Relaxed structures from a DFT study of Mn on Pt's site at the intrinsic stacking fault on (111) in Pt (Fm-3m)

They can include metastable forms and reference structures, such as a clean host or a free molecule. Learned potentials proposed many of the starting structures, and made any amorphous part.

A guest at one site (MnPt131, net moment 7.8 μB), relaxed in r2SCAN:
132
Lattice="8.3613 -4.8274 0 0 9.6548 0 0 0 25.1164" pbc="T T T"
Pt 5.574 -3.218 2.239
Pt 1.408 -0.78 2.238
Pt 4.166 -0.78 2.238
Pt 6.968 -0.804 2.238
Pt 0.028 1.609 2.238
Mn 2.787 1.609 2.238
Pt 5.546 1.609 2.238
Pt 1.408 3.998 2.238
Pt 4.166 3.998 2.238
Pt 6.968 4.023 2.238
Pt 0 6.437 2.239
Pt 2.787 6.436 2.238
Pt 6.982 -4.011 4.509
Pt 5.557 -1.603 4.509
Pt 8.347 -1.601 4.511
Pt 1.409 0.813 4.485
Pt 4.165 0.813 4.485
Pt 6.954 0.817 4.509
Pt 2.787 3.201 4.485
Pt 5.588 3.226 4.511
Pt 1.39 5.614 4.509
Pt 4.184 5.614 4.509
Pt 2.787 8.03 4.511
Pt 0.017 8.052 4.509
Pt 6.967 -2.413 6.787
Pt 2.787 0.001 6.765
Pt 5.581 -0.004 6.793
Pt 8.36 0.001 6.787
Pt 1.394 2.413 6.765
Pt 4.18 2.413 6.765
Pt 6.969 2.414 6.787
Pt 2.787 4.835 6.793
Pt 5.575 4.828 6.787
Pt 8.355 4.824 6.793
Pt 1.393 7.24 6.787
Pt 4.181 7.24 6.787
Pt 2.787 1.609 9.039
Pt 5.574 -3.218 9.055
Pt 1.394 -0.801 9.051
Pt 4.181 -0.801 9.051
Pt 6.973 -0.808 9.061
Pt 0.003 1.608 9.051
Pt 5.571 1.608 9.051
Pt 1.396 4.021 9.051
Pt 4.178 4.021 9.051
Pt 6.962 4.02 9.061
Pt 0 6.437 9.055
Pt 2.787 6.443 9.061
Pt 6.967 -4.023 11.355
Pt 2.787 -1.609 11.353
Pt 5.575 -1.609 11.355
Pt 1.393 0.805 11.351
Pt 4.181 0.805 11.351
Pt 6.968 0.804 11.355
Pt 0.001 3.218 11.353
Pt 2.787 3.218 11.351
Pt 5.574 3.218 11.353
Pt 1.394 5.633 11.355
Pt 4.181 5.633 11.355
Pt -0.001 8.045 11.355
Pt 5.574 -3.218 13.685
Pt 1.394 -0.804 13.685
Pt 4.18 -0.804 13.685
Pt 6.967 -0.804 13.685
Pt 0.001 1.61 13.685
Pt 2.787 1.609 13.685
Pt 5.573 1.61 13.685
Pt 1.394 4.022 13.685
Pt 4.181 4.022 13.685
Pt 6.969 4.023 13.685
Pt 0 6.437 13.685
Pt 2.787 6.435 13.685
Pt 6.969 -4.022 15.983
Pt 2.787 -1.61 15.984
Pt 5.573 -1.608 15.983
Pt 1.394 0.805 15.989
Pt 4.18 0.805 15.989
Pt 6.967 0.805 15.983
Pt -0.001 3.219 15.984
Pt 2.787 3.217 15.989
Pt 5.575 3.219 15.984
Pt 1.394 5.631 15.983
Pt 4.181 5.631 15.983
Pt 0.001 8.046 15.983
Pt 4.181 -2.413 18.25
Pt 6.968 -2.415 18.25
Pt 6.967 2.413 18.25
Pt 0.001 4.827 18.25
Pt 5.573 4.827 18.25
Pt 1.393 7.242 18.25
Pt 0 0 18.253
Pt 2.787 0.001 18.257
Pt 5.574 0 18.253
Pt 1.394 2.413 18.257
Pt 4.18 2.413 18.257
Pt 2.787 4.827 18.253
Pt 5.574 -3.218 20.524
Pt 1.396 -0.803 20.529
Pt 4.178 -0.803 20.529
Pt 6.963 -0.802 20.518
Pt 0.003 1.61 20.529
Pt 2.787 1.609 20.542
Pt 5.571 1.61 20.529
Pt 1.394 4.02 20.529
Pt 4.18 4.02 20.529
Pt 6.973 4.026 20.518
Pt 0 6.437 20.524
Pt 2.787 6.431 20.518
Pt 6.967 -4.023 22.803
Pt 5.575 -1.61 22.803
Pt 8.355 -1.605 22.797
Pt 1.394 0.805 22.825
Pt 4.181 0.805 22.825
Pt 6.969 0.804 22.803
Pt 2.787 3.218 22.825
Pt 5.581 3.222 22.797
Pt 1.393 5.633 22.803
Pt 4.181 5.633 22.803
Pt -0.001 8.045 22.803
Pt 2.787 8.038 22.797
Pt 4.184 -2.396 25.085
Pt 6.982 -2.426 25.085
Pt 2.787 0.017 25.109
Pt 5.588 -0.008 25.083
Pt 1.409 2.405 25.109
Pt 4.166 2.405 25.109
Pt 6.954 2.402 25.085
Pt 0.017 4.821 25.085
Pt 2.787 4.843 25.083
Pt 5.557 4.821 25.085
Pt 8.348 4.82 25.083
Pt 1.39 7.259 25.085

A guest at one site (MnPt131, net moment 6.4 μB), relaxed in r2SCAN:
132
Lattice="8.3613 -4.8274 0 0 9.6548 0 0 0 25.1164" pbc="T T T"
Pt 5.576 -3.219 2.236
Pt 1.394 -0.803 2.248
Pt 4.18 -0.804 2.241
Pt 6.969 -0.805 2.236
Pt 0.002 1.608 2.248
Pt 2.785 1.608 2.248
Pt 5.573 1.608 2.236
Pt 1.394 4.022 2.241
Pt 4.179 4.022 2.236
Pt 6.969 4.023 2.241
Pt 0 6.438 2.236
Pt 2.787 6.438 2.236
Pt 6.971 -4.022 4.523
Pt 2.785 -1.607 4.523
Pt 5.57 -1.606 4.508
Pt 1.394 0.805 4.544
Pt 4.178 0.805 4.523
Pt 6.968 0.805 4.512
Pt 0.001 3.215 4.523
Pt 2.786 3.215 4.523
Pt 5.579 3.221 4.508
Pt 1.394 5.627 4.508
Pt 4.181 5.632 4.512
Pt 0.002 8.048 4.523
Pt 4.183 -2.414 6.787
Pt 6.965 -2.412 6.785
Pt 0.001 0.001 6.823
Pt 2.786 0.001 6.823
Pt 5.576 -0.002 6.787
Pt 1.394 2.413 6.823
Pt 4.183 2.415 6.785
Pt 6.965 2.413 6.787
Pt 0.001 4.83 6.787
Pt 2.786 4.83 6.787
Pt 5.573 4.825 6.787
Pt 1.394 7.238 6.785
Pt 1.394 -0.785 9.107
Pt 4.196 -0.813 9.063
Pt 6.985 -0.812 9.056
Pt 0.017 1.6 9.107
Pt 2.77 1.6 9.107
Pt 5.559 1.597 9.056
Pt 8.359 1.628 9.056
Pt 1.394 4.04 9.063
Pt 4.163 4.016 9.056
Pt 6.953 4.014 9.063
Pt 5.589 6.425 9.056
Pt 2.79 6.455 9.056
Pt 5.582 -1.614 11.349
Pt 6.968 0.805 11.343
Pt 5.566 3.214 11.349
Pt 1.394 5.641 11.349
Pt 4.181 5.632 11.343
Pt 6.993 -4.03 11.358
Pt 2.78 -1.583 11.358
Mn 1.394 0.805 11.392
Pt 4.155 0.797 11.358
Pt 0.019 3.2 11.358
Pt 2.768 3.2 11.358
Pt 0.007 8.072 11.358
Pt 8.356 -3.215 13.655
Pt 4.185 -0.807 13.68
Pt 6.973 -0.803 13.676
Pt 2.792 1.612 13.655
Pt 5.573 1.604 13.676
Pt 8.358 1.613 13.676
Pt 1.394 4.028 13.68
Pt 4.176 4.024 13.676
Pt 6.963 4.02 13.68
Pt 2.791 6.44 13.676
Pt 5.576 6.431 13.676
Pt 1.394 8.844 13.655
Pt 2.789 -1.606 15.979
Pt 5.578 -1.611 15.977
Pt 1.394 0.805 15.957
Pt 4.178 0.801 15.979
Pt 6.968 0.805 15.981
Pt 0.004 3.218 15.979
Pt 2.783 3.218 15.979
Pt 5.57 3.216 15.977
Pt 8.359 3.222 15.979
Pt 1.394 5.637 15.977
Pt 4.181 5.632 15.981
Pt 6.97 5.628 15.979
Pt 4.183 -2.414 18.25
Pt 6.969 -2.415 18.246
Pt 0.001 0.001 18.243
Pt 2.786 0.001 18.243
Pt 5.576 -0.002 18.25
Pt 1.394 2.412 18.243
Pt 4.179 2.413 18.246
Pt 6.965 2.413 18.25
Pt 0.001 4.83 18.25
Pt 2.786 4.83 18.25
Pt 5.573 4.825 18.25
Pt 1.394 7.243 18.246
Pt 5.576 -3.219 20.522
Pt 1.394 -0.804 20.52
Pt 4.181 -0.805 20.522
Pt 6.969 -0.806 20.522
Pt 0.001 1.609 20.52
Pt 2.786 1.609 20.52
Pt 5.573 1.608 20.522
Pt 1.394 4.023 20.522
Pt 4.179 4.022 20.522
Pt 6.968 4.023 20.522
Pt 0 6.438 20.522
Pt 2.787 6.438 20.522
Pt 6.969 -4.024 22.801
Pt 2.787 -1.608 22.801
Pt 5.575 -1.61 22.799
Pt 1.394 0.805 22.804
Pt 4.18 0.804 22.801
Pt 6.968 0.805 22.798
Pt 0.001 3.218 22.801
Pt 2.786 3.218 22.801
Pt 5.573 3.218 22.799
Pt 1.394 5.633 22.799
Pt 4.181 5.632 22.798
Pt 0 8.047 22.801
Pt 4.181 -2.414 25.076
Pt 6.969 -2.414 25.078
Pt 0 0 25.084
Pt 2.787 0 25.084
Pt 5.574 0 25.076
Pt 1.394 2.414 25.084
Pt 4.18 2.413 25.078
Pt 6.967 2.414 25.076
Pt 0 4.828 25.076
Pt 2.787 4.828 25.076
Pt 5.574 4.827 25.076
Pt 1.394 7.242 25.078

A guest at one site (MnPt131, net moment 8.5 μB), relaxed in r2SCAN:
132
Lattice="8.3613 -4.8274 0 0 9.6548 0 0 0 25.1164" pbc="T T T"
Pt 5.574 -3.218 2.236
Pt 1.396 -0.803 2.244
Pt 4.178 -0.803 2.244
Pt 6.963 -0.802 2.231
Pt 0.003 1.61 2.244
Pt 5.571 1.61 2.244
Pt 1.394 4.02 2.244
Pt 4.18 4.02 2.244
Pt 6.973 4.026 2.231
Pt 0 6.437 2.236
Pt 2.787 6.431 2.231
Pt 2.787 1.609 2.262
Pt 5.576 -1.61 4.517
Pt 8.356 -1.606 4.511
Pt 1.394 0.805 4.545
Pt 4.181 0.805 4.545
Pt 6.969 0.803 4.517
Pt 2.787 3.218 4.545
Pt 5.579 3.221 4.511
Pt 8.359 3.218 4.517
Pt 1.394 5.634 4.517
Pt 4.18 5.634 4.517
Pt 6.966 5.631 4.517
Pt 2.787 8.04 4.511
Pt 4.184 -2.392 6.793
Pt 6.985 -2.427 6.793
Pt 2.787 0.022 6.829
Pt 5.59 -0.009 6.795
Pt 1.413 2.403 6.829
Pt 4.161 2.403 6.829
Pt 6.95 2.4 6.793
Pt 0.021 4.819 6.793
Pt 2.787 4.845 6.795
Pt 5.554 4.819 6.793
Pt 8.346 4.819 6.795
Pt 1.391 7.263 6.793
Pt 5.574 -3.218 9.046
Pt 0 6.437 9.046
Pt 1.405 -0.778 9.059
Pt 4.17 -0.778 9.059
Pt 6.975 -0.809 9.05
Pt 0.028 1.606 9.059
Mn 2.787 1.609 9.097
Pt 5.546 1.606 9.059
Pt 1.411 4 9.059
Pt 4.163 4 9.059
Pt 6.961 4.019 9.05
Pt 2.787 6.445 9.05
Pt 6.973 -4.015 11.342
Pt 5.564 -1.608 11.342
Pt 1.393 0.804 11.336
Pt 4.182 0.804 11.336
Pt 6.962 0.813 11.342
Pt 2.787 3.219 11.336
Pt 1.389 5.623 11.342
Pt 4.185 5.623 11.342
Pt 0.01 8.047 11.342
Pt 8.355 -1.606 11.352
Pt 5.58 3.222 11.352
Pt 2.787 8.039 11.352
Pt 5.574 -3.218 13.676
Pt 8.36 -3.215 13.683
Pt 4.179 -0.807 13.683
Pt 6.964 -0.803 13.676
Pt 2.787 1.609 13.666
Pt 5.576 1.612 13.683
Pt 1.39 4.023 13.683
Pt 4.184 4.023 13.683
Pt 6.971 4.025 13.676
Pt 0 6.437 13.676
Pt 2.787 6.433 13.676
Pt 1.395 8.847 13.683
Pt 6.97 -4.021 15.979
Pt 5.572 -1.608 15.979
Pt 8.358 -1.607 15.984
Pt 1.396 0.806 15.979
Pt 4.178 0.806 15.979
Pt 6.966 0.806 15.979
Pt 2.787 3.215 15.979
Pt 5.577 3.22 15.984
Pt 1.393 5.629 15.979
Pt 4.181 5.629 15.979
Pt 0.002 8.047 15.979
Pt 2.787 8.042 15.984
Pt 4.181 -2.414 18.248
Pt 6.967 -2.414 18.248
Pt 0 0 18.249
Pt 2.787 0 18.25
Pt 5.574 0 18.249
Pt 1.394 2.414 18.25
Pt 4.18 2.414 18.25
Pt 6.968 2.414 18.248
Pt 0 4.828 18.248
Pt 2.787 4.827 18.249
Pt 5.574 4.828 18.248
Pt 1.393 7.241 18.248
Pt 5.574 -3.218 20.519
Pt 1.393 -0.803 20.524
Pt 4.181 -0.803 20.524
Pt 6.969 -0.805 20.521
Pt 0.001 1.608 20.524
Pt 2.787 1.609 20.526
Pt 5.573 1.608 20.524
Pt 1.395 4.023 20.524
Pt 4.179 4.023 20.524
Pt 6.966 4.022 20.521
Pt 0 6.437 20.519
Pt 2.787 6.438 20.521
Pt 2.787 -1.608 22.8
Pt 5.575 -1.609 22.799
Pt 1.393 0.804 22.807
Pt 4.181 0.804 22.807
Pt 6.968 0.804 22.799
Pt 0.001 3.218 22.8
Pt 2.787 3.219 22.807
Pt 5.573 3.218 22.8
Pt 8.36 3.218 22.799
Pt 1.394 5.633 22.799
Pt 4.18 5.633 22.799
Pt 6.967 5.631 22.799
Pt 4.181 -2.412 25.075
Pt 6.969 -2.415 25.075
Pt 0 0 25.08
Pt 2.787 0.001 25.085
Pt 5.574 0 25.08
Pt 1.395 2.413 25.085
Pt 4.18 2.413 25.085
Pt 6.967 2.412 25.075
Pt 0.002 4.827 25.075
Pt 2.787 4.827 25.08
Pt 5.573 4.827 25.075
Pt 1.393 7.243 25.075

A guest at one site (MnPt131, net moment 8.2 μB), relaxed in r2SCAN:
132
Lattice="8.3613 -4.8274 0 0 9.6548 0 0 0 25.1164" pbc="T T T"
Pt 5.566 -3.213 2.234
Pt 4.181 -0.804 2.24
Pt 6.967 -0.804 2.24
Pt 2.795 1.614 2.234
Pt 5.574 1.608 2.24
Pt 1.394 4.023 2.24
Pt 4.18 4.023 2.24
Pt 0 6.427 2.234
Pt 2.787 6.436 2.24
Pt 1.393 -0.804 2.262
Pt 0 1.609 2.262
Pt 6.968 4.023 2.262
Pt 6.983 -4.032 4.545
Pt 2.8 -1.617 4.521
Pt 5.591 -1.615 4.524
Pt 1.378 0.796 4.545
Pt 4.167 0.793 4.524
Pt 6.965 0.822 4.524
Pt 0 3.233 4.521
Pt 2.77 3.212 4.524
Pt 5.561 3.211 4.521
Pt 1.396 5.649 4.524
Pt 4.194 5.621 4.524
Pt 0 8.063 4.545
Pt 4.18 -2.413 6.79
Pt 6.982 -2.439 6.789
Mn 0 0 6.789
Pt 2.758 0 6.789
Pt 5.574 0 6.79
Pt 1.379 2.388 6.789
Pt 4.181 2.414 6.79
Pt 6.983 2.439 6.789
Pt 0 4.827 6.79
Pt 2.787 4.827 6.79
Pt 5.604 4.828 6.789
Pt 1.378 7.266 6.789
Pt 1.377 -0.795 9.025
Pt 4.166 -0.793 9.049
Pt 6.965 -0.823 9.049
Pt 0 1.59 9.025
Pt 5.592 1.616 9.049
Pt 1.397 4.004 9.049
Pt 4.195 4.035 9.049
Pt 6.984 4.032 9.025
Pt 2.77 6.443 9.049
Pt 5.561 -3.21 9.051
Pt 2.801 1.617 9.051
Pt 0 6.421 9.051
Pt 6.971 -4.025 11.329
Pt 1.391 0.803 11.329
Pt 0 8.049 11.329
Pt 2.809 -1.622 11.36
Pt 5.585 -1.61 11.354
Pt 4.174 0.796 11.354
Pt 6.963 0.814 11.354
Pt 0 3.243 11.36
Pt 2.776 3.217 11.354
Pt 5.552 3.206 11.36
Pt 1.398 5.642 11.354
Pt 4.187 5.623 11.354
Pt 5.576 -3.219 13.68
Pt 1.392 -0.804 13.67
Pt 4.181 -0.805 13.689
Pt 6.968 -0.804 13.689
Pt 0 1.608 13.67
Pt 2.785 1.608 13.68
Pt 5.574 1.609 13.689
Pt 1.393 4.023 13.689
Pt 4.18 4.022 13.689
Pt 6.969 4.024 13.67
Pt 0 6.439 13.68
Pt 2.788 6.436 13.689
Pt 6.968 -4.023 15.978
Pt 2.783 -1.607 15.983
Pt 5.572 -1.609 15.985
Pt 1.393 0.804 15.978
Pt 4.181 0.806 15.985
Pt 6.969 0.803 15.985
Pt 0 3.213 15.983
Pt 2.789 3.218 15.985
Pt 5.579 3.221 15.983
Pt 1.392 5.63 15.985
Pt 4.18 5.634 15.985
Pt 0 8.046 15.978
Pt 0 0 18.249
Pt 4.18 -2.413 18.25
Pt 6.968 -2.415 18.251
Pt 2.786 0 18.251
Pt 5.574 0 18.251
Pt 1.393 2.412 18.251
Pt 4.181 2.414 18.25
Pt 6.968 2.415 18.251
Pt 0 4.827 18.25
Pt 2.787 4.827 18.251
Pt 5.576 4.827 18.251
Pt 1.393 7.242 18.251
Pt 5.575 -3.218 20.523
Pt 1.393 -0.804 20.528
Pt 4.181 -0.805 20.523
Pt 6.968 -0.804 20.523
Pt 0 1.609 20.528
Pt 2.787 1.609 20.523
Pt 5.574 1.609 20.523
Pt 1.393 4.023 20.523
Pt 4.181 4.022 20.523
Pt 6.968 4.023 20.528
Pt 0 6.437 20.523
Pt 2.787 6.437 20.523
Pt 6.968 -4.023 22.807
Pt 2.787 -1.609 22.803
Pt 5.575 -1.609 22.8
Pt 1.393 0.804 22.807
Pt 4.18 0.804 22.8
Pt 6.967 0.806 22.8
Pt 0 3.218 22.803
Pt 2.786 3.218 22.8
Pt 5.574 3.218 22.803
Pt 1.394 5.633 22.8
Pt 4.181 5.631 22.8
Pt 0 8.046 22.807
Pt 4.176 -2.411 25.072
Pt 6.968 -2.417 25.083
Pt 0 0 25.096
Pt 2.785 0.001 25.083
Pt 5.574 0 25.078
Pt 1.393 2.411 25.083
Pt 4.186 2.417 25.072
Pt 6.97 2.415 25.083
Pt 0 4.822 25.072
Pt 2.787 4.827 25.078
Pt 5.577 4.829 25.083
Pt 1.391 7.243 25.083

A guest at one site (MnPt131, net moment 7.6 μB), relaxed in r2SCAN:
132
Lattice="8.3613 -4.8274 0 0 9.6548 0 0 0 25.1164" pbc="T T T"
Pt 5.562 -3.211 2.234
Pt 1.379 -0.796 2.208
Pt 4.167 -0.794 2.231
Pt 6.965 -0.822 2.231
Pt 0 1.592 2.208
Pt 2.799 1.616 2.234
Pt 5.59 1.615 2.231
Pt 1.396 4.006 2.231
Pt 4.194 4.034 2.231
Pt 6.983 4.031 2.208
Pt 0 6.422 2.234
Pt 2.771 6.443 2.231
Pt 6.968 -4.023 4.493
Pt 2.794 -1.613 4.521
Pt 5.574 -1.609 4.514
Pt 1.393 0.804 4.493
Pt 4.181 0.805 4.514
Pt 6.968 0.804 4.514
Pt 0 3.226 4.521
Pt 2.788 3.219 4.514
Pt 5.568 3.214 4.521
Pt 1.394 5.631 4.514
Pt 4.18 5.632 4.514
Pt 0 8.046 4.493
Pt 4.186 -2.417 6.794
Pt 6.97 -2.415 6.784
Pt 0 0 6.771
Pt 2.785 -0.001 6.784
Pt 5.574 0 6.788
Pt 1.391 2.412 6.784
Pt 4.175 2.41 6.794
Pt 6.968 2.417 6.784
Pt 0 4.834 6.794
Pt 2.787 4.827 6.788
Pt 5.577 4.826 6.784
Pt 1.394 7.244 6.784
Pt 5.575 -3.219 9.054
Pt 1.393 -0.804 9.051
Pt 4.18 -0.804 9.056
Pt 6.968 -0.805 9.056
Pt 0 1.608 9.051
Pt 2.786 1.608 9.054
Pt 5.575 1.609 9.056
Pt 1.394 4.022 9.056
Pt 4.181 4.023 9.056
Pt 6.968 4.023 9.051
Pt 0 6.438 9.054
Pt 2.786 6.437 9.056
Pt 6.968 -4.023 11.352
Pt 2.788 -1.61 11.356
Pt 5.575 -1.609 11.355
Pt 1.393 0.804 11.352
Pt 4.18 0.804 11.355
Pt 6.968 0.805 11.355
Pt 0 3.219 11.356
Pt 2.786 3.218 11.355
Pt 5.573 3.218 11.356
Pt 1.394 5.633 11.355
Pt 4.181 5.631 11.355
Pt 0 8.046 11.352
Pt 5.573 -3.218 13.684
Pt 1.393 -0.804 13.688
Pt 4.18 -0.804 13.685
Pt 6.968 -0.805 13.685
Pt 0 1.608 13.688
Pt 2.788 1.61 13.684
Pt 5.575 1.609 13.685
Pt 1.394 4.022 13.685
Pt 4.181 4.023 13.685
Pt 6.968 4.023 13.688
Pt 0 6.436 13.684
Pt 2.786 6.437 13.685
Pt 6.968 -4.023 15.989
Pt 2.786 -1.608 15.986
Pt 5.575 -1.609 15.984
Pt 1.393 0.804 15.989
Pt 4.18 0.804 15.984
Pt 6.968 0.805 15.984
Pt 0 3.217 15.986
Pt 2.786 3.218 15.984
Pt 5.575 3.219 15.986
Pt 1.394 5.633 15.984
Pt 4.181 5.631 15.984
Pt 0 8.047 15.989
Pt 4.175 -2.41 18.246
Pt 4.186 2.417 18.246
Pt 0 4.821 18.246
Pt 6.968 -2.417 18.256
Pt 0 0 18.269
Pt 2.785 0.001 18.256
Pt 5.574 0 18.252
Pt 1.394 2.411 18.256
Pt 6.97 2.415 18.256
Pt 2.787 4.827 18.252
Pt 5.577 4.829 18.256
Pt 1.391 7.243 18.256
Pt 5.568 -3.214 20.519
Pt 1.393 -0.804 20.546
Pt 4.181 -0.805 20.526
Pt 6.968 -0.804 20.526
Pt 0 1.609 20.546
Pt 2.794 1.613 20.519
Pt 5.574 1.609 20.526
Pt 1.394 4.024 20.526
Pt 4.18 4.023 20.526
Pt 6.968 4.023 20.546
Pt 0 6.429 20.519
Pt 2.788 6.436 20.526
Pt 6.983 -4.031 22.832
Pt 2.799 -1.616 22.806
Pt 5.59 -1.615 22.808
Pt 1.379 0.796 22.832
Pt 4.167 0.794 22.808
Pt 6.965 0.821 22.808
Pt 0 3.232 22.806
Pt 2.771 3.212 22.808
Pt 5.562 3.211 22.806
Pt 1.396 5.649 22.808
Pt 4.194 5.621 22.808
Pt 0 8.063 22.832
Pt 4.181 -2.414 25.078
Pt 6.982 -2.438 25.078
Mn 0 0 25.078
Pt 2.759 0 25.078
Pt 5.574 0 25.078
Pt 1.379 2.389 25.078
Pt 4.181 2.414 25.078
Pt 6.982 2.438 25.078
Pt 0 4.827 25.078
Pt 2.787 4.827 25.078
Pt 5.603 4.827 25.078
Pt 1.379 7.266 25.078
